Relaxed structures: I41/amd Sn(110) on Fm-3m Co2FeSi(100)

5 cells of Sn(110) on 4 of Co2FeSi(100), with [1-10] along [011]; the film is strained by −0.8% and −4.3% in the plane and +2.4% along its normal. The learned potential PET-MAD placed the film on the substrate, for up to three pairs of terminations. DFT then relaxed up to 6 Å on each side of the interface, with the rest of the substrate held and the rest of the film rigid, and the same atoms of each slab alone.

The interface (Co40Fe20Si20Sn30), relaxed in r2SCAN+rVV10:
110
Lattice="-7.9016 0 0 -3.9508 -7.9016 0 0 0 38.4" pbc="T T F"
Fe -9.877 -5.926 6.646
Fe -5.926 -5.926 6.646
Si -7.902 -3.951 6.646
Si -3.951 -3.951 6.646
Fe -5.926 -1.975 6.646
Fe -1.975 -1.975 6.646
Si -3.951 0 6.646
Si 0 0 6.646
Co -7.902 -5.926 8.043
Co -3.951 -5.926 8.043
Co -5.926 -3.951 8.043
Co -1.975 -3.951 8.043
Co -7.902 -1.975 8.043
Co -3.951 -1.975 8.043
Co -5.926 0 8.043
Co -1.975 0 8.043
Si -9.877 -5.926 9.439
Si -5.926 -5.926 9.439
Fe -7.902 -3.951 9.439
Fe -3.951 -3.951 9.439
Si -5.926 -1.975 9.439
Si -1.975 -1.975 9.439
Fe -3.951 0 9.439
Fe 0 0 9.439
Co -7.902 -5.926 10.836
Co -3.951 -5.926 10.836
Co -5.926 -3.951 10.836
Co -1.975 -3.951 10.836
Co -7.902 -1.975 10.836
Co -3.951 -1.975 10.836
Co -5.926 0 10.836
Co -1.975 0 10.836
Fe -9.877 -5.926 12.233
Fe -5.926 -5.926 12.233
Si -7.902 -3.951 12.233
Si -3.951 -3.951 12.233
Fe -5.926 -1.975 12.233
Fe -1.975 -1.975 12.233
Si -3.951 0 12.233
Si 0 0 12.233
Co -7.902 -5.926 13.63
Co -3.951 -5.926 13.63
Co -5.926 -3.951 13.63
Co -1.975 -3.951 13.63
Co -7.902 -1.975 13.63
Co -3.951 -1.975 13.63
Co -5.926 0 13.63
Co -1.975 0 13.63
Si -9.877 -5.927 15.045
Si -5.925 -5.927 15.044
Fe -7.902 -3.952 15.038
Fe -3.95 -3.951 15.039
Si -5.926 -1.977 15.044
Si -1.975 -1.975 15.045
Fe -3.951 -0.001 15.036
Fe 0 -0.001 15.034
Co -7.901 -5.932 16.393
Co -3.95 -5.93 16.4
Co -5.926 -3.953 16.386
Co -1.976 -3.952 16.383
Co -7.901 -1.974 16.398
Co -3.95 -1.971 16.394
Co -5.925 -0.003 16.399
Co -1.977 -0.001 16.4
Fe -9.877 -5.948 17.828
Fe -5.922 -5.944 17.825
Si -7.902 -3.954 17.838
Si -3.951 -3.952 17.844
Fe -5.927 -1.963 17.823
Fe -1.976 -1.957 17.83
Si -7.9 -0.003 17.821
Si -3.95 -0.001 17.871
Co -9.876 -3.952 19.037
Co -5.931 -3.954 19.047
Co -7.897 -5.926 19.096
Co -3.952 -5.94 19.137
Co -7.898 -1.969 19.131
Co -3.953 -1.978 19.103
Co -5.925 -7.895 19.165
Co -5.923 -0.014 19.165
Sn -9.786 -5.682 20.859
Sn -6.035 -5.682 20.887
Sn -5.833 -2.242 20.888
Sn -2.06 -2.225 20.872
Sn -7.903 -0.009 20.887
Sn -4.038 -4.697 23.056
Sn -7.88 -3.088 23.124
Sn -3.938 -1.517 23.115
Sn -7.945 -6.262 23.152
Sn -11.76 -7.796 23.708
Sn -10.034 -5.903 25.323
Sn -6.076 -4.453 25.304
Sn -2.142 -2.818 25.284
Sn -6.132 -7.554 25.396
Sn -6.006 -1.424 25.412
Sn -4.195 -6.489 27.417
Sn -8.146 -4.909 27.417
Sn -4.195 -3.329 27.417
Sn -8.146 -1.748 27.417
Sn -4.195 -0.168 27.417
Sn -10.121 -7.292 29.575
Sn -6.17 -5.712 29.575
Sn -2.219 -4.131 29.575
Sn -6.17 -2.551 29.575
Sn -2.219 -0.971 29.575
Sn -8.147 -6.497 31.638
Sn -4.196 -4.917 31.638
Sn -8.147 -3.336 31.638
Sn -4.196 -1.756 31.638
Sn -0.245 -0.176 31.638

The strained slab of I41/amd Sn(110) alone (Sn30), relaxed in r2SCAN+rVV10:
30
Lattice="-7.9016 0 0 -3.9508 -7.9016 0 0 0 24" pbc="T T F"
Sn -9.718 -7.817 6.759
Sn -5.767 -6.237 6.759
Sn -9.717 -4.657 6.758
Sn -5.766 -3.076 6.758
Sn -1.816 -1.495 6.758
Sn -7.946 -6.383 8.745
Sn -3.995 -4.803 8.744
Sn -7.946 -3.222 8.744
Sn -3.995 -1.642 8.745
Sn -0.045 -0.061 8.745
Sn -6.022 -7.701 10.977
Sn -9.973 -6.121 10.977
Sn -6.022 -4.541 10.976
Sn -2.071 -2.961 10.976
Sn -6.022 -1.38 10.976
Sn -4.188 -6.469 13.024
Sn -8.138 -4.889 13.024
Sn -4.188 -3.309 13.024
Sn -8.138 -1.728 13.024
Sn -4.188 -0.148 13.024
Sn -10.113 -7.272 15.181
Sn -6.162 -5.692 15.181
Sn -2.211 -4.111 15.181
Sn -6.162 -2.531 15.181
Sn -2.211 -0.951 15.181
Sn -8.139 -6.477 17.244
Sn -4.188 -4.897 17.244
Sn -8.139 -3.316 17.244
Sn -4.188 -1.736 17.244
Sn -0.237 -0.156 17.244

The interface (Co40Fe20Si20Sn30), relaxed in r2SCAN+rVV10:
110
Lattice="-7.9016 0 0 -3.9508 -7.9016 0 0 0 38.4" pbc="T T F"
Co -7.902 -5.926 6.526
Co -3.951 -5.926 6.526
Co -5.926 -3.951 6.526
Co -1.975 -3.951 6.526
Co -7.902 -1.975 6.526
Co -3.951 -1.975 6.526
Co -5.926 0 6.526
Co -1.975 0 6.526
Si -9.877 -5.926 7.923
Si -5.926 -5.926 7.923
Fe -7.902 -3.951 7.923
Fe -3.951 -3.951 7.923
Si -5.926 -1.975 7.923
Si -1.975 -1.975 7.923
Fe -3.951 0 7.923
Fe 0 0 7.923
Co -7.902 -5.926 9.32
Co -3.951 -5.926 9.32
Co -5.926 -3.951 9.32
Co -1.975 -3.951 9.32
Co -7.902 -1.975 9.32
Co -3.951 -1.975 9.32
Co -5.926 0 9.32
Co -1.975 0 9.32
Fe -9.877 -5.926 10.716
Fe -5.926 -5.926 10.716
Si -7.902 -3.951 10.716
Si -3.951 -3.951 10.716
Fe -5.926 -1.975 10.716
Fe -1.975 -1.975 10.716
Si -3.951 0 10.716
Si 0 0 10.716
Co -7.902 -5.926 12.113
Co -3.951 -5.926 12.113
Co -5.926 -3.951 12.113
Co -1.975 -3.951 12.113
Co -7.902 -1.975 12.113
Co -3.951 -1.975 12.113
Co -5.926 0 12.113
Co -1.975 0 12.113
Si -9.877 -5.926 13.51
Si -5.926 -5.926 13.51
Fe -7.902 -3.951 13.51
Fe -3.951 -3.951 13.51
Si -5.926 -1.975 13.51
Si -1.975 -1.975 13.51
Fe -3.951 0 13.51
Fe 0 0 13.51
Co -7.902 -5.924 14.895
Co -3.952 -5.926 14.901
Co -5.927 -3.953 14.904
Co -1.976 -3.951 14.904
Co -7.902 -1.976 14.895
Co -3.95 -1.975 14.901
Co -5.926 -0.001 14.902
Co -1.976 -0.001 14.903
Si -7.901 -7.893 16.314
Fe -9.876 -5.923 16.292
Fe -5.929 -5.926 16.291
Si -3.951 -3.95 16.306
Si -7.904 -3.95 16.315
Fe -5.928 -1.983 16.292
Fe -1.975 -1.982 16.292
Si -7.904 -0.009 16.313
Co -7.902 -5.919 17.656
Co -3.952 -5.923 17.676
Co -5.926 -3.957 17.71
Co -1.979 -3.95 17.714
Co -7.902 -1.98 17.656
Co -3.952 -1.978 17.681
Co -5.928 -0.002 17.66
Co -1.977 -0.002 17.671
Si -9.869 -5.968 19.028
Si -5.936 -5.979 19.037
Si -5.937 -1.938 19.029
Si -1.969 -1.929 19.034
Fe -3.959 -3.959 19.096
Fe -3.941 -7.852 19.187
Fe -7.895 -3.952 19.182
Fe -3.97 -0.051 19.189
Sn -7.935 -5.741 21.172
Sn -7.913 -2.15 21.162
Sn -4 -6.936 21.596
Sn -3.947 -0.949 21.606
Sn -3.979 -3.943 21.701
Sn -6.079 -4.751 23.533
Sn -1.89 -3.086 23.529
Sn -5.955 -7.868 23.594
Sn -9.828 -6.261 23.559
Sn -6.051 -1.574 23.553
Sn -4.034 -5.556 25.646
Sn -3.993 -2.45 25.642
Sn -7.956 -7.2 25.698
Sn -7.97 -4.008 25.707
Sn -7.974 -0.82 25.701
Sn -9.967 -7.882 27.752
Sn -6.016 -6.301 27.752
Sn -9.967 -4.721 27.752
Sn -6.016 -3.14 27.752
Sn -2.065 -1.56 27.752
Sn -4.04 -7.104 29.91
Sn -7.991 -5.523 29.91
Sn -4.04 -3.943 29.91
Sn -7.991 -2.363 29.91
Sn -4.04 -0.783 29.91
Sn -6.017 -7.889 31.973
Sn -9.968 -6.309 31.973
Sn -6.017 -4.729 31.973
Sn -2.066 -3.148 31.973
Sn -6.017 -1.568 31.973
